Relaxed structures: amorphous SiO2/HfO2 with an oxide layer of 50% B and 50% Ho

Each slab has the added oxide between SiO2 below and HfO2 above. Learned potentials melted, quenched and relaxed it. DFT then relaxed only its middle, for up to 12 steps.

A slab (B4Hf24Ho4O108Si24), relaxed in r2SCAN:
164
Lattice="10.5 0 0 0 10.5 0 0 0 29" pbc="T T F"
O 7.79 6.24 5.367
O 4.939 6.402 5.419
O 10.41 6.859 5.358
O 6.233 4.165 5.593
O 9.533 4.225 5.698
O 2.525 7.428 5.742
O 0.733 9.463 5.729
O 2.498 0.951 5.908
Si 6.339 5.727 5.923
O 10.414 1.648 6.014
O 7.831 2.153 5.989
Si 9.263 5.832 5.95
Si 0.988 7.881 6.078
O 5.089 1.95 6.152
Si 1.001 0.464 6.355
Si 9.294 2.764 6.423
Si 6.422 2.822 6.46
Si 3.802 6.824 6.535
Si 3.625 1.691 6.819
O 2.949 3.075 7.306
O 6.349 5.993 7.529
O 4.55 7.909 7.5
O 3.467 5.588 7.568
O 9.305 6.053 7.574
O 0.857 7.606 7.68
O 1.061 4.887 7.917
O 0.977 0.293 7.961
O 9.174 3.035 8.047
O 6.599 3.22 8.047
O 7.126 8.416 8.004
O 3.947 0.714 8.053
Si 2.572 4.368 8.18
Si 5.906 7.375 8.235
Si 0.24 6.236 8.31
O 9.079 9.995 8.693
O 6.504 0.295 8.797
Si 7.905 3.385 9.024
Si 7.565 9.588 9.023
Si 0.077 10.373 9.223
Si 4.973 0.664 9.304
O 2.848 4.02 9.709
O 8.436 4.719 9.815
O 5.821 7.124 9.816
O 0.341 6.425 9.871
O 4.853 2.111 9.979
O 0.779 9.175 10.058
O 10.468 1.11 10.287
O 7.294 2.682 10.374
O 4.522 10.15 10.517
O 7.376 9.121 10.596
Si 6.781 7.63 11.038
Si 5.81 2.819 11.085
O 5.021 4.31 11.215
Si 3.379 4.458 11.169
Si 8.629 5.237 11.348
O 8.176 6.79 11.254
O 2.463 5.804 11.433
Si 0.864 6.109 11.361
Si 1.1 8.919 11.636
O 10.229 5.01 11.816
Si 10.274 1.011 11.895
O 2.684 8.968 11.922
Si 3.737 10.182 11.941
O 2.87 1.01 12.228
O 0.613 7.483 12.161
O 8.799 1.356 12.366
O 5.878 1.995 12.448
O 2.851 3.557 12.375
O 5.937 7.548 12.357
O 0.289 10.073 12.428
O 7.855 4.599 12.621
O 0.634 2.189 12.684
Si 2.258 2.254 13.052
O 4.778 10.049 13.196
Ho 7.099 0.336 13.293
Ho 9.31 3.194 13.771
Ho 6.656 6.313 13.923
O 7.743 8.446 14.19
B 6.387 3.244 14.409
O 5.696 4.292 14.488
O 2.384 2.393 14.631
O 7.296 2.353 14.588
B 8.991 8.931 14.554
B 4.69 10.294 14.591
O 9.001 10.333 14.652
O 9.999 4.855 14.807
O 10.075 8.188 14.865
O 5.082 7.363 15.131
O 5.95 10.26 15.144
O 3.625 0.141 15.294
O 9.977 2.317 15.752
O 7.435 6.657 16.057
Hf 6.545 8.531 16.125
O 1.769 5.799 16.175
Hf 2.743 1.593 16.422
Hf 0.549 7.382 16.413
Hf 9.707 0.462 16.49
Hf 0.087 4.301 16.522
O 1.234 0.3 16.673
Ho 3.856 6.562 16.666
O 7.967 9.595 17.097
O 1.782 3.288 17.231
O 9.884 6.089 17.369
O 2.3 8.11 17.366
O 4.552 2.374 17.459
O 8.658 3.912 17.506
O 10.335 8.972 17.526
O 5.549 5.22 17.654
O 5.337 7.935 17.7
Hf 7.75 5.763 17.777
O 5.239 0.145 17.884
B 5.495 1.448 17.949
O 9.233 1.124 18.35
Hf 1.662 9.701 18.515
O 6.518 2.095 18.637
O 2.364 1.178 18.677
O 7.983 7.319 18.895
Hf 5.316 3.803 18.951
Hf 8.779 9.105 18.984
Hf 8.618 2.813 19.16
Hf 1.852 2.981 19.231
Hf 5.264 9.142 19.207
O 10.49 3.676 19.476
O 3.441 4.2 19.596
O 7.156 4.428 19.627
O 3.4 9.504 19.676
O 0.101 9.722 19.774
O 7.053 9.846 19.755
O 1.772 3.143 21.331
O 5.27 3.142 21.331
O 8.77 3.142 21.333
O 1.768 8.393 21.333
O 5.271 8.393 21.335
O 8.77 8.393 21.335
O 1.772 0.418 21.527
O 5.273 0.417 21.527
O 8.77 0.416 21.532
O 1.774 5.668 21.525
O 5.27 5.667 21.528
O 8.771 5.666 21.531
Hf 0.022 4.554 21.816
Hf 3.522 4.553 21.816
Hf 7.02 4.554 21.816
Hf 0.021 9.803 21.819
Hf 3.521 9.805 21.816
Hf 7.021 9.803 21.821
Hf 1.772 1.89 22.915
Hf 5.272 1.888 22.915
Hf 8.771 1.889 22.916
Hf 1.773 7.138 22.915
Hf 5.271 7.138 22.917
Hf 8.772 7.138 22.917
O 0.022 0.741 23.342
O 3.522 0.742 23.341
O 7.02 0.741 23.346
O 0.022 3.18 23.286
O 3.521 3.182 23.288
O 7.017 3.18 23.287
O 0.024 5.989 23.34
O 3.522 5.991 23.344
O 7.02 5.992 23.341
O 0.021 8.428 23.289
O 3.517 8.432 23.287
O 7.021 8.431 23.292

A slab (B4Hf24Ho4O108Si24), relaxed in r2SCAN:
164
Lattice="10.5 0 0 0 10.5 0 0 0 29" pbc="T T F"
O 7.074 5.351 5.286
O 8.519 3.264 5.356
O 4.987 6.878 5.446
O 9.658 9.838 5.477
O 0.181 1.954 5.625
O 0.359 4.674 5.637
O 10.15 7.222 5.648
O 5.812 2.971 5.724
O 2.232 6.563 5.715
O 7.643 7.976 5.726
O 3.707 4.437 5.76
Si 6.57 6.749 5.936
Si 9.993 3.36 6.048
Si 7.146 3.866 5.954
Si 3.713 6.039 6.108
Si 0.732 6.16 6.217
Si 9.18 8.419 6.153
Si 0.029 0.477 6.277
O 3.584 1.677 6.369
Si 4.358 3.107 6.457
O 1.559 10.446 6.485
Si 2.772 0.63 7.327
O 6.54 6.491 7.524
O 7.267 3.893 7.579
O 9.779 0.637 7.721
O 9.819 3.483 7.659
O 3.912 6.239 7.712
O 0.684 6.24 7.847
O 9.44 8.628 7.772
O 3.672 9.899 7.929
O 4.418 3.445 8.028
Si 8.556 4.02 8.534
Si 5.299 6.483 8.536
O 2.139 1.494 8.555
Si 9.726 9.904 8.797
O 8.817 5.601 8.857
O 5.323 8.014 9.106
Si 10.303 6.23 9.225
Si 4.264 9.225 9.262
Si 4.4 3.905 9.577
O 5.345 5.263 9.634
O 0.628 10.083 9.629
O 8.395 9.937 9.717
Si 1.387 1.019 9.922
O 8.403 3.172 9.891
O 4.897 10.496 10.046
O 10.226 7.635 10.092
O 3.048 8.554 10.071
O 2.945 4.28 10.151
O 0.595 5.273 10.26
O 0.182 1.957 10.425
O 4.823 2.614 10.504
O 2.621 1.016 10.989
Si 4.256 1.168 10.985
Si 9.229 2.381 11.031
Si 1.937 5.065 11.139
Si 8.148 10.098 11.316
O 8.289 1.179 11.583
O 2.711 6.432 11.623
Si 2.886 8.051 11.598
Si 10.455 8.157 11.647
O 6.752 9.518 11.909
O 1.454 8.675 12.025
O 9.4 9.34 12.014
O 9.529 3.25 12.33
O 1.496 4.189 12.417
O 4.211 8.604 12.418
O 4.793 0.74 12.469
O 10.129 6.958 12.644
Si 5.366 9.734 12.765
Si 0.249 3.615 13.313
O 7.574 6.443 14.214
O 10.084 4.752 14.287
Hf 9.47 6.637 14.429
O 5.771 9.639 14.355
O 0.777 2.617 14.458
O 2.985 4.817 14.979
O 2.907 7.267 15.104
B 3.531 6.039 15.194
O 1.047 8.767 15.194
B 1.563 7.532 15.355
Ho 6.37 7.559 15.443
O 8.148 0.764 15.645
O 4.847 6.017 15.624
O 4.207 1.631 15.837
O 6.556 2.702 15.798
O 0.741 6.48 15.758
O 8.83 8.171 15.785
Hf 6.117 0.575 15.887
Ho 1.078 4.212 15.944
Ho 10.061 10.05 16.036
Ho 4.708 3.845 16.258
B 3.661 0.735 16.728
Hf 8.219 2.448 16.915
O 9.529 4.003 17.113
O 6.907 9.303 17.074
O 4.522 10.215 17.089
O 7.022 6.467 17.332
O 2.464 0.927 17.375
O 9.766 1.181 17.492
O 2.738 4.048 17.462
Hf 8.505 7.814 17.768
O 6.413 1.282 17.969
O 10.273 8.886 18.096
O 5.885 4.1 18.286
O 9.865 6.415 18.343
O 2.641 6.79 18.364
B 3.429 7.91 18.696
O 4.791 7.9 18.8
Hf 6.194 9.679 18.915
O 2.589 8.97 18.995
O 8.238 2.801 19.084
Hf 9.615 4.479 19.101
Hf 0.907 7.505 19.108
Hf 6.172 6.171 19.164
Hf 2.762 0.64 19.303
Hf 2.728 4.326 19.338
Hf 9.704 1.262 19.45
O 3.873 2.549 19.427
O 0.473 2.97 19.402
O 7.301 8.038 19.38
Hf 5.961 2.508 19.455
O 4.628 0.124 19.906
O 0.898 0.235 19.939
O 7.891 0.181 19.87
O 4.37 5.329 19.927
O 7.863 5.311 19.912
O 0.98 5.445 19.887
O 2.652 1.531 21.545
O 6.157 1.527 21.545
O 9.654 1.53 21.548
O 2.651 6.781 21.547
O 6.156 6.778 21.542
O 9.657 6.779 21.542
O 2.655 4.252 21.742
O 6.155 4.25 21.735
O 9.656 4.251 21.744
O 2.654 9.503 21.744
O 6.156 9.499 21.738
O 9.654 9.502 21.739
Hf 0.903 0.117 22.031
Hf 4.406 0.115 22.027
Hf 7.905 0.117 22.029
Hf 0.905 5.367 22.03
Hf 4.405 5.366 22.026
Hf 7.906 5.365 22.025
Hf 2.655 2.779 23.131
Hf 6.155 2.78 23.128
Hf 9.654 2.779 23.134
Hf 2.654 8.03 23.132
Hf 6.155 8.028 23.128
Hf 9.654 8.028 23.128
O 0.904 1.485 23.506
O 4.404 1.483 23.5
O 7.905 1.484 23.504
O 0.903 6.734 23.505
O 4.407 6.732 23.5
O 7.906 6.734 23.498
O 0.905 3.927 23.558
O 4.406 3.925 23.553
O 7.901 3.927 23.555
O 0.902 9.177 23.556
O 4.406 9.174 23.555
O 7.904 9.176 23.555

A slab (B4Hf24Ho4O108Si24), relaxed in r2SCAN:
164
Lattice="10.5 0 0 0 10.5 0 0 0 29" pbc="T T F"
O 1.726 0.815 5.346
O 8.563 4.352 5.4
O 4.494 1.259 5.545
O 8.873 7.211 5.48
O 9.904 9.843 5.468
O 7.326 1.817 5.67
O 9.898 2.016 5.705
O 2.766 3.223 5.728
Si 0.227 0.651 6.009
Si 2.967 1.622 6.039
O 5.592 3.574 5.952
O 6.58 5.995 6.009
Si 8.563 2.838 6.086
Si 8.208 5.837 6.056
Si 5.797 2.002 6.213
O 1.761 5.754 6.232
Si 9.53 8.482 6.295
Si 2.728 4.519 6.681
Si 5.654 4.928 6.817
O 0.451 7.987 6.849
O 4.114 5.325 6.943
Si 1.43 6.865 7.383
O 8.553 8.902 7.509
O 0.432 0.506 7.624
O 2.876 1.287 7.633
O 8.64 5.703 7.627
O 8.455 3.114 7.7
O 5.712 1.647 7.784
O 2.737 7.598 8.014
O 2.188 3.916 8.097
O 6.353 4.644 8.263
Si 7.969 4.474 8.474
Si 1.719 0.686 8.608
O 0.811 6.047 8.635
O 6.681 10.021 8.926
Si 8.082 9.222 9.006
Si 6.073 0.982 9.196
O 2.136 9.764 9.185
Si 1.698 4.865 9.342
Si 2.867 8.39 9.407
O 9.079 10.303 9.686
O 4.419 8.49 9.845
O 8.133 7.873 9.918
O 1.605 1.538 9.976
O 7.227 1.751 10
O 8.151 4.57 10.045
O 4.788 0.901 10.172
O 9.647 2.346 10.193
O 2.965 5.366 10.254
O 0.708 4.315 10.444
Si 8.641 1.125 10.535
O 2.109 7.732 10.737
Si 10.301 3.328 11.272
Si 4.848 8.433 11.426
Si 2.866 6.422 11.494
Si 7.769 7.723 11.497
Si 1.683 1.248 11.588
Si 7.839 4.644 11.637
O 6.412 8.541 11.683
Si 4.524 0.81 11.774
O 7.623 6.201 11.95
O 4.32 6.994 11.944
O 8.688 0.821 12.072
O 3.172 1.622 12.086
O 6.623 3.795 12.241
O 9.258 4.098 12.246
O 4.218 9.741 12.161
O 1.146 10.375 12.156
O 0.709 2.412 12.288
O 8.894 8.39 12.469
O 5.713 1.365 12.67
O 1.96 6.184 12.766
Ho 0.787 8.344 12.841
Si 6.373 2.651 13.414
B 8.728 9.18 13.66
Ho 9.811 1.257 13.805
O 7.781 2.302 14.108
O 7.557 9.601 14.154
O 9.921 9.581 14.171
O 0.04 6.84 14.318
O 2.287 8.3 14.471
O 5.358 3.14 14.576
O 1.833 4.145 14.855
O 1.768 1.012 15.02
Hf 1.926 6.035 14.983
O 8.293 6.898 15.041
B 9.553 6.45 15.15
O 3.936 5.942 15.374
Hf 2.82 9.887 15.426
O 10.009 2.55 15.531
O 6.684 5.213 15.464
B 7.043 6.522 15.564
O 4.708 9.628 15.88
Hf 1.405 2.661 16.034
O 6.245 7.536 16.026
Hf 6.759 9.765 15.962
Ho 7.951 3.175 16.098
Hf 4.859 4.286 16.135
O 10.028 5.57 16.125
O 6.962 1.094 16.681
O 3.366 2.996 16.926
Ho 4.161 7.415 16.937
O 2.074 6.282 17.064
O 8.146 9.071 17.171
O 2.377 9.223 17.177
B 9.527 5.362 17.429
O 6.213 3.583 17.483
O 8.199 5.492 17.595
O 1.111 2.202 18.024
O 8.818 2.473 18.018
O 5.06 5.818 17.979
O 10.379 4.89 18.364
O 4.878 1.527 18.831
Hf 6.751 2.017 18.768
Hf 3.098 2.268 18.821
O 10.365 10.363 18.788
Hf 1.511 5.83 18.942
O 0.011 7.78 18.861
Hf 8.789 8.953 18.934
Hf 6.762 5.561 18.976
Hf 1.522 9.178 18.998
Hf 10.061 1.751 19.227
O 2.558 4.117 19.515
O 7.645 7.368 19.533
O 2.612 7.489 19.498
O 2.443 0.442 19.556
O 8.01 0.461 19.559
O 7.448 3.833 19.671
O 1.147 2.178 21.171
O 6.397 2.178 21.177
O 1.145 5.68 21.172
O 6.394 5.681 21.177
O 1.144 9.178 21.172
O 6.393 9.179 21.177
O 3.676 2.179 21.37
O 8.924 2.18 21.374
O 3.673 5.679 21.371
O 8.922 5.682 21.375
O 3.672 9.179 21.371
O 8.921 9.18 21.374
Hf 2.561 0.429 21.655
Hf 7.811 0.43 21.662
Hf 2.563 3.927 21.655
Hf 7.812 3.93 21.661
Hf 2.56 7.429 21.655
Hf 7.809 7.431 21.664
Hf 5.147 2.178 22.761
Hf 10.399 2.179 22.759
Hf 5.145 5.678 22.761
Hf 10.398 5.68 22.758
Hf 5.144 9.179 22.762
Hf 10.398 9.179 22.758
O 1.193 0.43 23.126
O 6.442 0.429 23.134
O 1.194 3.927 23.126
O 6.442 3.928 23.131
O 1.193 7.43 23.129
O 6.441 7.429 23.136
O 4 0.43 23.184
O 9.252 0.43 23.187
O 4.001 3.929 23.185
O 9.254 3.932 23.186
O 4 7.429 23.183
O 9.253 7.431 23.187

A slab (B4Hf24Ho4O108Si24), relaxed in r2SCAN:
164
Lattice="10.5 0 0 0 10.5 0 0 0 29" pbc="T T F"
O 9.453 1.031 5.338
O 2.692 1.472 5.35
O 0.976 9.902 5.33
O 9.105 8.671 5.536
O 3.424 9.337 5.523
O 3.265 4.152 5.572
O 4.354 6.725 5.596
O 8.498 3.562 5.719
Si 9.963 10.041 5.849
Si 2.359 10.477 5.945
O 0.69 3.065 5.968
O 5.934 4.643 6.007
Si 9.647 2.476 6.132
Si 2.338 2.895 6.1
O 8.193 6.123 6.063
Si 4.397 5.188 6.21
Si 4.208 8.184 6.343
Si 7.524 4.675 6.447
O 5.645 8.907 6.621
Si 8.807 7.499 6.669
O 10.143 7.243 7.532
O 9.979 10.101 7.471
O 2.252 0.192 7.577
O 9.347 2.107 7.696
O 2.799 2.696 7.657
O 3.351 7.867 7.696
O 7.481 0.161 7.823
O 3.961 5.355 7.779
O 7.769 8.031 7.776
Si 6.704 9.219 7.806
O 7.533 4.379 8.034
Si 9.003 0.622 8.253
Si 2.952 1.328 8.521
Si 3.072 6.487 8.531
O 1.5 6.109 8.664
O 4.458 0.77 8.785
Si 10.469 6.396 8.85
O 9.778 4.947 9.104
O 5.905 9.157 9.233
Si 8.24 4.512 9.461
O 8.896 0.696 9.867
O 3.872 6.823 9.902
O 2.3 1.579 9.997
O 10.309 7.426 10.04
Si 5.13 10.379 9.965
O 7.966 3.128 10.287
O 7.782 5.782 10.349
O 6.27 0.879 10.61
Si 7.768 1.536 10.705
O 3.958 9.717 10.947
O 0.616 3.215 11.276
Si 4.674 6.622 11.287
Si 1.951 2.355 11.422
O 4.761 5.026 11.473
Si 0.017 7.615 11.614
O 6.15 7.232 11.664
O 1.305 8.695 11.675
O 3.219 3.304 11.85
Si 7.678 6.586 11.784
O 8.883 7.731 12.001
Si 2.922 8.932 11.979
O 8.153 1.45 12.266
O 3.573 7.41 12.288
B 3.987 4.298 12.377
O 0.562 6.34 12.444
O 1.743 1.245 12.626
Ho 10.003 4.336 12.619
O 7.87 5.441 12.907
O 2.988 9.624 13.419
O 6.469 3.087 13.636
Si 7.819 2.18 13.658
O 3.998 4.799 13.656
Si 2.604 0.645 13.879
O 3.938 1.528 13.951
O 1.114 4.236 14.036
Ho 2.28 6.155 13.969
O 9.155 2.953 14.142
Ho 6.399 5.139 14.807
O 7.511 1.25 14.968
Hf 5.407 1.945 15.112
O 7.624 6.985 15.111
O 1.952 0.503 15.348
B 0.62 4.558 15.268
O 0.586 5.864 15.6
O 2.862 7.355 15.601
B 8.575 7.531 15.713
O 0.27 3.547 16.142
O 5.15 3.582 16.16
O 5.138 6.673 16.216
O 5.156 0.458 16.338
Hf 8.991 2.324 16.257
O 7.656 3.884 16.263
B 3.969 7.425 16.34
O 9.528 8.076 16.334
O 10.208 0.729 16.529
Si 1.258 0.399 16.831
Ho 0.656 7.101 17.514
O 4.008 8.211 17.508
O 1.578 9.474 17.62
O 7.413 1.746 17.745
O 1.944 1.696 17.751
O 2.197 5.348 17.778
Hf 6.272 3.774 17.883
O 7.249 5.731 17.901
O 6.817 8.965 18.04
Hf 5.875 0.33 18.107
Hf 0.968 3.728 18.056
O 9.753 2.69 18.305
Hf 5.737 7.146 18.267
O 10.23 5.196 18.56
O 4.977 2.282 18.7
O 4.932 5.128 18.671
O 9.515 7.504 19.051
O 4.283 10.419 19.231
Hf 2.897 8.949 19.268
O 9.539 0.062 19.407
Hf 3.177 1.688 19.442
Hf 8.505 5.695 19.416
Hf 8.527 1.732 19.505
Hf 3.205 5.646 19.473
Hf 8.346 9.015 19.456
O 1.793 7.235 19.739
O 4.336 7.365 19.745
O 2.165 3.617 19.81
O 7.459 3.738 19.769
O 1.943 0.173 20.011
O 7.026 0.286 19.955
O 7.106 7.218 19.979
O 3.066 1.961 21.564
O 8.317 1.96 21.565
O 3.066 5.455 21.561
O 8.315 5.457 21.566
O 3.064 8.96 21.559
O 8.313 8.958 21.564
O 0.538 1.964 21.76
O 5.788 1.956 21.753
O 0.536 5.459 21.757
O 5.787 5.453 21.758
O 0.536 8.96 21.759
O 5.786 8.954 21.756
Hf 1.652 0.211 22.046
Hf 6.903 0.206 22.046
Hf 1.655 3.711 22.048
Hf 6.905 3.705 22.046
Hf 1.65 7.209 22.043
Hf 6.901 7.205 22.047
Hf 4.32 1.954 23.147
Hf 4.317 5.452 23.147
Hf 4.314 8.954 23.144
Hf 9.565 8.958 23.149
Hf 9.569 1.96 23.151
Hf 9.568 5.457 23.15
O 3.022 0.206 23.518
O 8.271 0.208 23.521
O 3.025 3.709 23.523
O 8.274 3.708 23.523
O 3.021 7.21 23.515
O 8.27 7.211 23.522
O 0.213 0.21 23.571
O 5.464 0.205 23.568
O 0.217 3.711 23.576
O 5.467 3.701 23.572
O 0.213 7.207 23.572
O 5.462 7.203 23.571

A slab (B4Hf24Ho4O108Si24), relaxed in r2SCAN:
164
Lattice="10.5 0 0 0 10.5 0 0 0 29" pbc="T T F"
O 9.097 1.572 5.216
O 8.231 4.339 5.304
O 7.171 6.848 5.306
O 8.261 9.441 5.361
O 0.413 10.182 5.605
Si 9.341 0.075 5.867
Si 8.939 3.014 6.007
O 5.529 4.785 5.976
Si 7.1 5.345 5.986
Si 7.196 8.347 5.993
O 5.653 8.899 6.011
O 3.192 10.084 5.957
O 5.599 0.946 6.19
O 2.897 3.779 6.429
O 10.487 3.394 6.518
Si 4.717 10.113 6.577
Si 1.708 10.411 6.588
O 1.726 1.472 7.027
O 7.702 2.66 7.031
Si 4.393 4.19 7.034
Si 1.526 3.075 7.092
Si 6.295 1.896 7.328
O 9.164 0.213 7.484
O 7.541 5.536 7.546
O 7.702 8.119 7.523
O 5.116 2.912 7.73
O 1.435 9.415 7.845
O 4.487 10.1 8.186
O 4.138 5.215 8.267
O 6.744 0.899 8.52
Si 7.386 6.855 8.489
O 1.603 3.578 8.625
Si 8.28 0.438 8.805
O 5.848 6.997 8.988
Si 1.343 9.087 9.419
Si 5.051 5.707 9.479
O 1.545 7.468 9.546
O 8.501 6.673 9.619
O 9.278 1.395 9.671
O 6.188 4.62 9.722
Si 4.093 10.096 9.796
O 8.037 9.727 9.874
O 2.469 10.111 10.003
Si 1.914 3.575 10.213
O 8.498 3.698 10.225
O 0.005 9.291 10.299
O 4.762 0.843 10.589
O 4.445 8.714 10.587
Si 9.528 2.566 10.742
O 3.356 2.987 10.685
O 1.916 5.102 10.672
O 4.331 6.098 10.847
O 0.614 2.845 10.872
Si 7.1 4.13 10.94
Si 1.357 6.571 10.903
Si 9.073 9.345 11.064
Si 8.741 6.531 11.214
O 10.341 6.319 11.44
Si 4.599 2.217 11.47
O 6.074 3.014 11.568
Si 3.968 7.506 11.552
O 7.673 5.43 11.821
O 8.482 8.015 11.788
O 2.371 7.381 11.929
O 8.976 2.353 12.253
O 9.274 10.337 12.31
O 4.858 7.614 12.885
O 4.207 1.967 13.009
Si 8.907 1.088 13.245
O 7.578 0.961 14.107
B 4.721 7.629 14.225
O 10.107 1.295 14.379
B 0.8 0.76 14.817
O 9.325 8.33 14.867
O 5.767 8.409 14.865
Ho 3.936 1.789 15.035
O 3.762 7.128 14.974
O 1.88 1.462 15.083
O 0.75 9.835 15.086
O 4.09 10.09 15.279
B 9.92 9.377 15.386
B 5.333 9.6 15.427
O 7.916 3.622 15.814
Ho 2.322 8.293 15.997
Ho 7.852 1.465 16.142
Ho 7.636 8.038 16.147
O 5.386 3.321 16.269
O 6.457 6.052 16.34
O 6.247 10.151 16.302
Si 6.683 4.413 16.419
O 9.317 10.112 16.422
O 0.991 6.762 16.503
O 3.992 8.34 17.826
O 9.162 7.995 17.946
O 4.022 1.304 17.958
O 9.175 1.577 18.038
O 1.359 8.847 17.986
O 1.163 1.37 18.147
O 6.563 1.372 18.117
O 6.755 4.38 18.097
O 9.365 4.829 18.128
O 6.538 8.32 18.148
O 1.381 4.632 18.2
O 4.206 4.875 18.2
Hf 0.099 6.462 18.164
Hf 5.163 6.659 18.337
Hf 10.385 10.23 18.289
Hf 5.148 3.01 18.446
Hf 5.276 10.126 18.368
Hf 10.487 3.135 18.576
Hf 2.571 1.299 19.612
Hf 2.696 4.882 19.642
Hf 7.952 8.203 19.648
Hf 2.551 8.426 19.596
Hf 7.842 1.387 19.69
Hf 7.967 4.84 19.696
O 8.946 10.057 19.681
O 3.754 6.73 19.805
O 3.751 10.074 19.782
O 3.673 3.04 19.852
O 1.247 6.679 19.916
O 9.021 3.1 20.025
O 6.441 6.488 19.954
O 9.001 6.541 20.024
O 6.413 3.01 20.132
O 1.166 10.122 20.116
O 6.424 10.14 20.056
O 1.198 3.022 20.163
O 2.328 1.328 21.753
O 7.58 1.336 21.76
O 2.33 4.832 21.755
O 7.58 4.826 21.76
O 2.33 8.33 21.759
O 7.579 8.33 21.759
O 5.052 1.331 21.949
O 10.301 1.33 21.949
O 5.053 4.829 21.953
O 10.303 4.831 21.951
O 5.053 8.329 21.954
O 10.301 8.331 21.953
Hf 0.917 3.081 22.235
Hf 6.17 3.08 22.245
Hf 0.918 6.581 22.241
Hf 6.167 6.579 22.243
Hf 0.917 10.08 22.239
Hf 6.167 10.082 22.241
Hf 3.581 1.328 23.339
Hf 8.833 1.33 23.343
Hf 3.58 4.828 23.341
Hf 8.833 4.829 23.344
Hf 3.582 8.329 23.342
Hf 8.832 8.33 23.343
O 2.287 3.081 23.709
O 7.538 3.083 23.723
O 2.287 6.58 23.716
O 7.538 6.581 23.716
O 2.287 10.084 23.714
O 7.537 10.084 23.714
O 4.728 3.078 23.767
O 9.981 3.079 23.764
O 4.728 6.578 23.767
O 9.979 6.58 23.767
O 4.728 10.079 23.765
O 9.979 10.08 23.767

A slab (B4Hf24Ho4O108Si24), relaxed in r2SCAN:
164
Lattice="10.5 0 0 0 10.5 0 0 0 29" pbc="T T F"
O 8.393 4.509 5.266
O 8.244 7.063 5.256
O 7.973 9.884 5.341
O 0.347 5.81 5.478
O 7.394 2.097 5.609
O 5.726 4.216 5.741
O 3.001 4.612 5.77
Si 9.213 5.822 5.793
O 9.852 1.128 5.944
Si 7.237 3.66 6.045
Si 8.248 0.815 6.117
Si 8.273 8.459 6.098
O 0.649 3.451 6.188
Si 1.443 4.853 6.281
O 4.195 2.248 6.377
Si 4.308 3.884 6.465
O 9.821 8.393 6.534
Si 0.405 1.994 6.825
O 1.873 1.411 7.075
O 1.326 9.439 7.344
O 9.158 5.789 7.42
Si 3.43 1.327 7.465
O 7.431 8.527 7.513
O 3.8 10.243 7.57
O 7.784 0.582 7.671
O 7.485 3.846 7.658
O 1.698 5.361 7.811
Si 0.031 8.687 7.937
O 4.382 4.26 8.068
O 3.086 7.684 8.132
O 10.147 2.132 8.22
Si 2.68 9.255 8.192
Si 8.338 4.94 8.516
Si 7.905 9.722 8.552
Si 1.965 6.646 8.75
O 0.535 7.417 8.807
O 3.798 1.893 8.937
O 9.495 9.501 8.881
Si 3.97 3.404 9.462
O 9.465 4.253 9.47
O 7.587 5.971 9.471
Si 9.536 2.653 9.622
O 2.52 9.689 9.742
O 8.125 1.937 9.906
O 7.151 9.943 9.95
O 2.636 3.73 10.268
O 2.159 6.314 10.297
O 5.12 3.137 10.619
Si 7.659 0.704 10.845
O 10.264 2.603 11.116
Si 7.7 6.234 11.071
Si 2.583 10.346 11.205
O 1.223 0.696 11.368
O 3.87 0.796 11.431
Ho 1.297 4.81 11.401
O 6.235 6.866 11.374
O 9.044 0.244 11.618
Si 5.017 1.91 11.688
O 8.782 7.246 11.707
O 6.46 1.161 11.777
O 7.849 4.781 11.823
Si 10.357 1.188 11.983
O 2.39 9.244 12.343
Si 5.783 7.1 12.884
O 4.245 7.32 12.945
O 4.815 2.543 13.181
O 10.16 4.873 13.305
O 2.006 5.748 13.36
Ho 8.903 8.487 13.463
O 10.322 1.245 13.59
O 6.125 5.638 13.648
Hf 2.531 7.838 13.626
Hf 8.198 4.614 13.725
O 6.667 8.207 13.669
O 0.402 7.494 14.034
O 7.988 0.05 14.173
Si 0.599 5.847 14.221
B 4.985 1.803 14.32
O 8.318 2.717 14.299
O 4.959 0.493 14.468
Si 8.986 1.256 14.624
O 8.515 6.44 14.739
B 5.673 5.279 14.896
O 3.149 8.651 15.275
Ho 6.287 9.609 15.365
O 5.198 2.573 15.498
O 6.69 4.428 15.464
O 4.66 5.678 15.604
O 0.645 5.37 15.748
O 8.498 8.777 15.934
B 6.337 3.192 16.008
O 9.427 0.981 16.144
Si 8.243 7.187 16.158
O 6.75 7.097 16.736
O 0.598 9.274 16.811
O 6.849 2.703 17.114
Hf 2.464 8.922 17.08
O 9.241 6.621 17.301
O 5.809 10.385 17.421
O 2.741 0.407 17.593
Ho 4.607 1.77 17.624
Hf 5.357 5.8 17.588
Hf 9.468 10.048 17.596
O 4.279 4.016 17.732
Hf 0.465 5.599 17.731
O 4.235 7.475 17.722
O 1.745 7.05 17.874
O 9.609 3.369 18.219
O 1.367 3.79 18.28
O 7.158 5.051 18.534
O 8.316 0.988 18.708
B 0.292 3.008 18.742
O 8.121 8.813 18.742
Hf 7.741 2.979 19.016
Hf 8.258 6.719 19.208
Hf 6.658 10.288 19.214
O 3.261 2.12 19.394
Hf 3.124 4.114 19.365
Hf 3.227 7.255 19.444
O 2.667 9.126 19.383
O 0.142 9.92 19.435
Hf 2.082 0.501 19.502
O 5.941 1.917 19.46
O 4.626 5.681 19.598
O 9.93 5.662 19.559
O 0.536 2.031 19.689
O 1.98 5.763 20.113
O 5.532 8.945 20.125
O 7.057 6.436 20.771
O 9.314 7.528 20.938
O 8.704 3.242 20.996
O 3.701 3.843 21.249
Hf 10.126 9.373 21.323
O 3.719 0.463 21.409
O 6.332 0.461 21.358
O 9.039 0.566 21.386
O 6.229 3.908 21.367
O 3.769 7.313 21.373
O 0.947 3.936 21.592
Hf 0.278 5.932 21.574
Hf 5.209 2.189 21.744
Hf 5.315 5.723 21.774
O 1.019 0.277 21.916
Hf 10.377 2.134 21.851
O 1.041 7.88 22.122
Hf 5.116 9.402 22.087
Hf 7.89 7.144 22.446
O 5.914 7.671 22.576
Hf 7.801 3.836 22.77
O 9.194 5.569 22.782
Hf 7.669 0.523 22.923
Hf 2.495 3.938 22.894
O 8.629 9.044 22.885
Hf 2.735 7.285 23.031
Hf 2.594 0.659 23.055
O 3.842 2.26 23.285
O 6.563 2.275 23.253
O 6.764 5.51 23.272
O 3.92 5.551 23.293
O 1.465 5.694 23.335
O 9.038 2.192 23.404
O 1.364 2.268 23.457
O 3.296 9.24 23.48
O 6.053 10.08 23.662
